Relaxed structures: Fm-3m ScN(100) on C2/m Sc2Si2O7(010)

6 cells of ScN(100) on 2 of Sc2Si2O7(010), with [03-1] along [101]; the film is strained by +0.2% and −2.5% in the plane and +0.8% along its normal. The learned potential PET-MAD placed the film on the substrate, for up to three pairs of terminations. DFT then relaxed up to 6 Å on each side of the interface, with the rest of the substrate held and the rest of the film rigid, and the same atoms of each slab alone.

The interface (60 N, 70 O, 80 Sc and 20 Si atoms), relaxed in r2SCAN+rVV10:
230
Lattice="3.2479 6.3531 0 -6.1141 6.3531 0 0 0 56" pbc="T T F"
O 0.714 1.758 6.848
O -2.15 4.596 6.846
O -0.719 8.111 6.848
O -3.583 10.949 6.846
Sc -0.717 3.176 6.929
Sc -2.15 9.529 6.929
O -3.774 6.353 8.036
O 0.907 6.353 8.036
Si -2.99 4.953 8.174
Si 1.691 4.953 8.174
Si -4.556 7.753 8.175
Si 0.125 7.753 8.175
O -1.839 2.424 8.376
O 0.405 3.931 8.377
O -3.272 8.777 8.376
O -1.029 10.284 8.377
O 0.653 1.441 9.548
O -2.086 4.913 9.548
O -0.78 7.794 9.548
O -3.519 11.266 9.548
Sc -0.717 3.177 9.955
Sc -2.15 9.531 9.955
Sc 0 0.001 10.885
Sc -1.433 6.354 10.885
O -1.366 1.674 11.201
O -0.069 4.68 11.202
O -2.799 8.027 11.201
O -1.502 11.034 11.202
O -3.057 3.177 12.528
O 1.624 3.177 12.528
Si -3.807 4.601 12.528
Si 0.874 4.601 12.528
O -2.588 5.679 12.528
O 2.093 5.679 12.528
O -4.959 7.027 12.528
O -0.278 7.027 12.528
Si -3.74 8.105 12.528
Si 0.941 8.105 12.528
O -1.378 1.675 13.869
O -0.055 4.678 13.869
O -2.812 8.028 13.869
O -1.488 11.031 13.869
Sc 0 0 14.148
Sc -1.433 6.353 14.148
Sc -0.717 3.177 15.157
Sc -2.15 9.53 15.157
O 0.662 1.502 15.436
O -2.095 4.851 15.436
O -0.771 7.855 15.436
O -3.528 11.204 15.436
O -1.872 2.503 16.777
O 0.439 3.85 16.777
Si -3.024 4.929 16.777
Si 1.657 4.929 16.777
O -3.774 6.353 16.777
O 0.907 6.353 16.777
Si -4.523 7.778 16.777
Si 0.158 7.778 16.777
O -3.305 8.856 16.777
O -0.994 10.203 16.777
O 0.662 1.502 18.117
O -2.095 4.851 18.117
O -0.771 7.855 18.117
O -3.528 11.204 18.117
Sc -0.717 3.177 18.396
Sc -2.15 9.53 18.396
Sc 0 0 19.405
Sc -1.433 6.353 19.405
O -1.378 1.675 19.684
O -0.055 4.678 19.684
O -2.812 8.028 19.684
O -1.488 11.031 19.684
O -3.057 3.177 21.025
O 1.624 3.177 21.025
Si -3.807 4.601 21.025
Si 0.874 4.601 21.025
O -2.588 5.679 21.025
O 2.093 5.679 21.025
O -4.959 7.027 21.025
O -0.278 7.027 21.025
Si -3.74 8.105 21.025
Si 0.941 8.105 21.025
O -1.352 1.688 22.349
O -1.514 11.018 22.349
O -0.051 4.706 22.357
O -2.815 8 22.357
Sc -1.433 6.353 22.643
Sc 0 0 22.677
Sc -0.632 3.209 23.608
Sc -2.234 9.498 23.608
O 0.641 1.583 23.964
O -2.091 4.997 24.007
O -0.776 7.71 24.007
O -3.507 11.123 23.964
O -1.865 2.543 25.038
O -1.001 10.164 25.038
Si -3.152 4.998 25.233
Si 0.286 7.709 25.233
O -4.093 6.291 25.33
O 1.227 6.416 25.33
O 0.436 4.013 25.372
Si 1.813 4.914 25.406
Si -4.68 7.792 25.406
O -3.302 8.694 25.372
O 0.442 1.67 26.678
Sc -0.972 3.253 26.681
O -2.475 4.717 26.679
O -0.392 7.99 26.679
Sc -1.895 9.454 26.681
O -3.308 11.037 26.678
N -1.401 3.165 28.766
Sc -2.978 4.851 28.814
Sc 0.111 7.856 28.814
N -1.466 9.542 28.765
Sc 0.122 1.537 28.89
Sc -2.99 11.17 28.89
N -4.514 6.34 29.035
N 1.647 6.367 29.035
N 1.624 3.177 29.088
Sc 0.142 4.802 29.131
N -1.433 6.354 29.081
Sc -3.009 7.905 29.131
N 0.025 1.581 31.213
Sc -1.516 3.152 31.184
Sc 1.623 3.177 31.233
N -3.024 4.728 31.175
N 0.088 4.762 31.218
Sc -4.574 6.311 31.209
Sc -1.434 6.354 31.229
Sc 1.707 6.395 31.209
N -2.955 7.945 31.218
N 0.157 7.979 31.175
Sc -1.351 9.555 31.184
N -2.892 11.126 31.213
N -1.497 3.176 33.448
N -1.371 9.531 33.448
Sc 0.033 1.59 33.458
N 1.623 3.177 33.478
Sc -3.025 4.76 33.457
Sc 0.096 4.766 33.471
N -4.546 6.351 33.469
N -1.434 6.354 33.468
N 1.679 6.356 33.469
Sc -2.963 7.94 33.471
Sc 0.158 7.947 33.457
Sc -2.9 11.117 33.458
N 0.031 1.589 35.715
Sc -1.497 3.177 35.715
Sc 1.623 3.177 35.715
N -3.026 4.765 35.715
N 0.095 4.765 35.715
Sc -4.554 6.354 35.715
Sc -1.433 6.354 35.715
Sc 1.687 6.353 35.715
N -2.962 7.942 35.715
N 0.159 7.942 35.715
Sc -1.37 9.53 35.715
N -2.898 11.118 35.715
Sc 0.031 1.589 37.984
N -1.497 3.177 37.984
N 1.623 3.177 37.984
Sc -3.026 4.765 37.984
Sc 0.095 4.765 37.984
N -4.554 6.354 37.984
N -1.433 6.354 37.984
N 1.687 6.353 37.984
Sc -2.962 7.942 37.984
Sc 0.159 7.942 37.984
N -1.37 9.53 37.984
Sc -2.898 11.118 37.984
N 0.031 1.589 40.253
Sc -1.497 3.177 40.253
Sc 1.623 3.177 40.253
N -3.026 4.765 40.253
N 0.095 4.765 40.253
Sc -4.554 6.354 40.253
Sc -1.433 6.354 40.253
Sc 1.687 6.353 40.253
N -2.962 7.942 40.253
N 0.159 7.942 40.253
Sc -1.37 9.53 40.253
N -2.898 11.118 40.253
Sc 0.031 1.589 42.522
N -1.497 3.177 42.522
N 1.623 3.177 42.522
Sc -3.026 4.765 42.522
Sc 0.095 4.765 42.522
N -4.554 6.354 42.522
N -1.433 6.354 42.522
N 1.687 6.353 42.522
Sc -2.962 7.942 42.522
Sc 0.159 7.942 42.522
N -1.37 9.53 42.522
Sc -2.898 11.118 42.522
N 0.031 1.589 44.791
Sc -1.497 3.177 44.791
Sc 1.623 3.177 44.791
N -3.026 4.765 44.791
N 0.095 4.765 44.791
Sc -4.554 6.354 44.791
Sc -1.433 6.354 44.791
Sc 1.687 6.353 44.791
N -2.962 7.942 44.791
N 0.159 7.942 44.791
Sc -1.37 9.53 44.791
N -2.898 11.118 44.791
Sc 0.034 1.589 47.019
N -1.498 3.175 47.035
N 1.622 3.175 47.035
Sc -3.023 4.766 47.019
Sc 0.098 4.766 47.019
N -4.556 6.352 47.035
N -1.435 6.352 47.035
N 1.686 6.352 47.035
Sc -2.959 7.942 47.019
Sc 0.161 7.942 47.019
N -1.371 9.529 47.035
Sc -2.896 11.119 47.019
N 0.031 1.587 49.232
Sc -1.497 3.175 49.207
Sc 1.624 3.175 49.207
N -3.026 4.764 49.232
N 0.095 4.764 49.232
Sc -4.554 6.352 49.207
Sc -1.433 6.351 49.207
Sc 1.687 6.351 49.207
N -2.962 7.941 49.232
N 0.159 7.941 49.232
Sc -1.37 9.528 49.207
N -2.898 11.117 49.232

The strained slab of Fm-3m ScN(100) alone (60 N and 60 Sc atoms), relaxed in r2SCAN+rVV10:
120
Lattice="3.2479 6.3531 0 -6.1141 6.3531 0 0 0 33.6" pbc="T T F"
Sc 0.031 1.59 6.674
N -1.498 3.178 6.669
N 1.623 3.178 6.669
Sc -3.026 4.766 6.674
Sc 0.095 4.766 6.674
N -4.555 6.355 6.669
N -1.434 6.355 6.669
N 1.687 6.355 6.669
Sc -2.963 7.942 6.674
Sc 0.158 7.943 6.674
N -1.37 9.532 6.669
Sc -2.899 11.119 6.674
N 0.031 1.59 8.865
Sc -1.498 3.178 8.872
Sc 1.623 3.178 8.872
N -3.026 4.766 8.865
N 0.094 4.766 8.865
Sc -4.555 6.355 8.872
Sc -1.434 6.355 8.872
Sc 1.687 6.355 8.872
N -2.963 7.943 8.865
N 0.158 7.943 8.865
Sc -1.37 9.531 8.872
N -2.899 11.12 8.865
Sc 0.031 1.59 11.128
N -1.498 3.178 11.127
N 1.623 3.178 11.127
Sc -3.026 4.766 11.128
Sc 0.094 4.766 11.128
N -4.555 6.355 11.127
N -1.434 6.355 11.127
N 1.687 6.355 11.127
Sc -2.963 7.943 11.128
Sc 0.158 7.943 11.128
N -1.37 9.531 11.127
Sc -2.899 11.119 11.128
N 0.031 1.59 13.377
Sc -1.498 3.178 13.377
Sc 1.623 3.178 13.377
N -3.026 4.766 13.377
N 0.094 4.766 13.377
Sc -4.555 6.355 13.377
Sc -1.434 6.355 13.377
Sc 1.687 6.355 13.377
N -2.963 7.943 13.377
N 0.158 7.943 13.377
Sc -1.37 9.531 13.377
N -2.899 11.12 13.377
Sc 0.031 1.59 15.646
N -1.498 3.178 15.646
N 1.623 3.178 15.646
Sc -3.026 4.766 15.646
Sc 0.094 4.766 15.646
N -4.555 6.355 15.646
N -1.434 6.355 15.646
N 1.687 6.355 15.646
Sc -2.963 7.943 15.646
Sc 0.158 7.943 15.646
N -1.37 9.531 15.646
Sc -2.899 11.12 15.646
N 0.031 1.59 17.915
Sc -1.498 3.178 17.915
Sc 1.623 3.178 17.915
N -3.026 4.766 17.915
N 0.094 4.766 17.915
Sc -4.555 6.355 17.915
Sc -1.434 6.355 17.915
Sc 1.687 6.355 17.915
N -2.963 7.943 17.915
N 0.158 7.943 17.915
Sc -1.37 9.531 17.915
N -2.899 11.12 17.915
Sc 0.031 1.59 20.184
N -1.498 3.178 20.184
N 1.623 3.178 20.184
Sc -3.026 4.766 20.184
Sc 0.094 4.766 20.184
N -4.555 6.355 20.184
N -1.434 6.355 20.184
N 1.687 6.355 20.184
Sc -2.963 7.943 20.184
Sc 0.158 7.943 20.184
N -1.37 9.531 20.184
Sc -2.899 11.12 20.184
N 0.031 1.59 22.453
Sc -1.498 3.178 22.453
Sc 1.623 3.178 22.453
N -3.026 4.766 22.453
N 0.094 4.766 22.453
Sc -4.555 6.355 22.453
Sc -1.434 6.355 22.453
Sc 1.687 6.355 22.453
N -2.963 7.943 22.453
N 0.158 7.943 22.453
Sc -1.37 9.531 22.453
N -2.899 11.12 22.453
Sc 0.034 1.59 24.68
N -1.499 3.177 24.696
N 1.622 3.177 24.696
Sc -3.024 4.767 24.68
Sc 0.097 4.767 24.68
N -4.556 6.353 24.696
N -1.435 6.353 24.696
N 1.685 6.353 24.696
Sc -2.96 7.943 24.68
Sc 0.161 7.943 24.68
N -1.372 9.53 24.696
Sc -2.896 11.12 24.68
N 0.031 1.589 26.894
Sc -1.498 3.176 26.869
Sc 1.623 3.176 26.869
N -3.026 4.765 26.894
N 0.095 4.765 26.894
Sc -4.555 6.353 26.869
Sc -1.434 6.353 26.869
Sc 1.687 6.353 26.869
N -2.963 7.942 26.894
N 0.158 7.942 26.894
Sc -1.37 9.529 26.869
N -2.899 11.118 26.894
